Relaxed structures: P63/mmc Mg(10-11) on Im-3m Cr(110)

6 cells of Mg(10-11) on 9 of Cr(110), with [4-51-3] along [1-13]; the film is strained by +0.3% and −0.7% in the plane and +0.2% along its normal. The learned potential PET-MAD placed the film on the substrate, for up to three pairs of terminations. DFT then relaxed up to 6 Å on each side of the interface, with the rest of the substrate held and the rest of the film rigid, and the same atoms of each slab alone.

The interface (Cr108Mg60), relaxed in r2SCAN+rVV10:
168
Lattice="8.8523 4.173 0 -8.8523 8.346 0 0 0 36" pbc="T T F"
Cr 0 2.087 6.579
Cr 2.951 2.087 6.579
Cr -4.426 4.173 6.579
Cr -1.475 4.173 6.579
Cr 1.475 4.173 6.579
Cr 4.426 4.173 6.579
Cr 7.377 4.173 6.579
Cr -5.902 6.26 6.579
Cr -2.951 6.26 6.579
Cr 0 6.26 6.579
Cr 2.951 6.26 6.579
Cr 5.902 6.26 6.579
Cr -7.377 8.346 6.579
Cr -4.426 8.346 6.579
Cr -1.475 8.346 6.579
Cr 1.475 8.346 6.579
Cr -2.951 10.433 6.579
Cr 0 10.433 6.579
Cr 0 0 8.665
Cr -1.475 2.087 8.665
Cr 1.475 2.087 8.665
Cr 4.426 2.087 8.665
Cr -2.951 4.173 8.665
Cr 0 4.173 8.665
Cr 2.951 4.173 8.665
Cr 5.902 4.173 8.665
Cr -4.426 6.26 8.665
Cr -1.475 6.26 8.665
Cr 1.475 6.26 8.665
Cr 4.426 6.26 8.665
Cr -5.902 8.346 8.665
Cr -2.951 8.346 8.665
Cr 0 8.346 8.665
Cr 2.951 8.346 8.665
Cr -1.475 10.433 8.665
Cr 1.475 10.433 8.665
Cr 0 2.087 10.752
Cr 2.951 2.087 10.752
Cr -4.426 4.173 10.752
Cr -1.475 4.173 10.752
Cr 1.475 4.173 10.752
Cr 4.426 4.173 10.752
Cr 7.377 4.173 10.752
Cr -5.902 6.26 10.752
Cr -2.951 6.26 10.752
Cr 0 6.26 10.752
Cr 2.951 6.26 10.752
Cr 5.902 6.26 10.752
Cr -7.377 8.346 10.752
Cr -4.426 8.346 10.752
Cr -1.475 8.346 10.752
Cr 1.475 8.346 10.752
Cr -2.951 10.433 10.752
Cr 0 10.433 10.752
Cr -1.477 2.077 12.846
Cr 4.427 2.094 12.847
Cr -2.958 4.165 12.826
Cr -0.002 4.159 12.847
Cr 5.901 4.173 12.845
Cr 1.47 6.249 12.842
Cr -4.428 6.266 12.824
Cr -1.475 6.252 12.823
Cr 4.416 6.253 12.84
Cr 0.005 8.346 12.831
Cr 2.944 8.346 12.832
Cr -5.899 8.36 12.848
Cr -2.945 8.353 12.825
Cr -1.467 10.44 12.838
Cr 1.481 10.443 12.842
Cr 0.005 0.006 12.854
Cr 1.475 2.087 12.862
Cr 2.945 4.168 12.856
Cr -1.5 4.148 14.906
Cr -0.013 6.236 14.912
Cr 5.879 6.246 14.921
Cr -5.886 6.278 14.919
Cr -2.955 6.261 14.877
Cr 2.92 6.252 14.939
Cr -1.453 8.339 14.889
Cr 1.476 8.344 14.921
Cr -4.401 8.364 14.911
Cr 4.396 8.355 14.893
Cr -2.928 10.442 14.922
Cr 0.025 10.442 14.93
Cr -0.008 2.073 14.987
Cr 2.955 2.103 14.983
Cr 1.461 4.153 14.981
Cr 4.418 4.171 14.958
Cr 7.383 4.175 14.959
Cr -7.365 8.369 14.972
Cr -3.053 4.174 16.906
Cr -1.531 6.21 16.93
Cr -2.859 8.341 16.942
Cr -0.101 4.158 17.044
Cr 1.39 6.234 17.048
Cr -4.387 6.301 16.985
Cr 4.348 6.303 16.976
Cr 0.021 8.318 16.966
Cr -5.795 8.375 17.018
Cr 2.913 8.368 17.028
Cr -4.326 10.415 17.041
Cr -1.404 10.392 16.998
Cr 1.556 10.462 17.004
Cr -1.566 2.103 17.067
Cr 2.938 4.208 17.147
Cr 5.906 4.166 17.055
Cr 0.01 12.484 17.137
Cr 1.468 2.084 17.215
Mg -2.119 4.191 19.373
Mg 5.167 5.514 19.421
Mg -0.751 6.949 19.377
Mg -6.945 8.164 19.419
Mg 0.476 9.685 19.376
Mg 3.439 2.561 19.453
Mg -5.123 5.497 19.525
Mg 2.445 6.932 19.532
Mg -3.764 8.272 19.498
Mg -2.264 11.117 19.533
Mg -0.558 1.467 19.583
Mg 1.007 4.238 19.556
Mg 1.643 1.903 21.822
Mg 3.178 4.706 21.783
Mg -2.774 6.109 21.756
Mg 4.64 7.512 21.771
Mg -1.338 8.863 21.777
Mg 0.13 11.631 21.803
Mg -1.068 3.397 22.138
Mg 0.414 6.158 22.112
Mg -5.518 7.543 22.115
Mg 1.862 8.934 22.086
Mg -4.036 10.331 22.142
Mg 6.309 4.783 22.155
Mg -0.214 1.117 24.223
Mg 1.262 3.899 24.223
Mg -4.64 5.29 24.223
Mg 2.737 6.681 24.223
Mg -3.165 8.072 24.223
Mg -1.689 10.854 24.223
Mg 4.398 3.997 24.626
Mg -1.503 5.388 24.626
Mg 5.874 6.779 24.626
Mg -0.028 8.17 24.626
Mg -5.929 9.561 24.626
Mg 1.447 10.952 24.626
Mg -0.619 3.118 26.637
Mg 6.758 4.509 26.637
Mg 0.856 5.9 26.637
Mg -5.045 7.291 26.637
Mg 2.331 8.682 26.637
Mg -3.57 10.073 26.637
Mg 2.525 3.225 27.057
Mg -3.376 4.616 27.057
Mg 4.001 6.007 27.057
Mg -1.901 7.398 27.057
Mg -7.802 8.789 27.057
Mg -0.426 10.18 27.057
Mg 4.884 3.729 29.098
Mg -1.018 5.12 29.098
Mg 6.359 6.511 29.098
Mg 0.458 7.902 29.098
Mg -5.444 9.293 29.098
Mg 1.933 10.684 29.098
Mg 0.632 2.47 29.447
Mg 8.009 3.861 29.447
Mg 2.108 5.252 29.447
Mg -3.794 6.643 29.447
Mg 3.583 8.034 29.447
Mg -2.318 9.425 29.447

The strained slab of P63/mmc Mg(10-11) alone (Mg60), relaxed in r2SCAN+rVV10:
60
Lattice="8.8523 4.173 0 -8.8523 8.346 0 0 0 24" pbc="T T F"
Mg 3.553 2.673 6.981
Mg -2.348 4.064 6.981
Mg 5.029 5.455 6.981
Mg -0.873 6.846 6.981
Mg -6.774 8.237 6.981
Mg 0.602 9.628 6.981
Mg -0.718 1.406 7.303
Mg 0.758 4.188 7.303
Mg -5.144 5.579 7.303
Mg 2.233 6.97 7.303
Mg -3.668 8.361 7.303
Mg -2.193 11.143 7.303
Mg 1.638 1.917 9.33
Mg 3.114 4.699 9.33
Mg -2.788 6.09 9.33
Mg 4.589 7.481 9.33
Mg -1.312 8.872 9.33
Mg 0.163 11.654 9.33
Mg -1.118 3.401 9.761
Mg 6.259 4.792 9.761
Mg 0.357 6.183 9.761
Mg -5.544 7.574 9.761
Mg 1.833 8.965 9.761
Mg -4.069 10.356 9.761
Mg -0.23 1.122 11.797
Mg 1.245 3.904 11.797
Mg -4.657 5.295 11.797
Mg 2.72 6.686 11.797
Mg -3.181 8.077 11.797
Mg -1.706 10.859 11.797
Mg 4.381 4.003 12.2
Mg -1.52 5.394 12.2
Mg 5.857 6.785 12.2
Mg -0.045 8.176 12.2
Mg -5.946 9.567 12.2
Mg 1.431 10.958 12.2
Mg -0.636 3.124 14.21
Mg 6.741 4.515 14.21
Mg 0.839 5.906 14.21
Mg -5.062 7.297 14.21
Mg 2.315 8.688 14.21
Mg -3.587 10.079 14.21
Mg 2.509 3.231 14.631
Mg -3.393 4.622 14.631
Mg 3.984 6.013 14.631
Mg -1.918 7.404 14.631
Mg -7.819 8.795 14.631
Mg -0.442 10.186 14.631
Mg 4.867 3.734 16.672
Mg -1.034 5.125 16.672
Mg 6.343 6.516 16.672
Mg 0.441 7.907 16.672
Mg -5.46 9.299 16.672
Mg 1.917 10.69 16.672
Mg 0.616 2.476 17.021
Mg 7.993 3.867 17.021
Mg 2.091 5.258 17.021
Mg -3.81 6.649 17.021
Mg 3.567 8.04 17.021
Mg -2.335 9.431 17.021
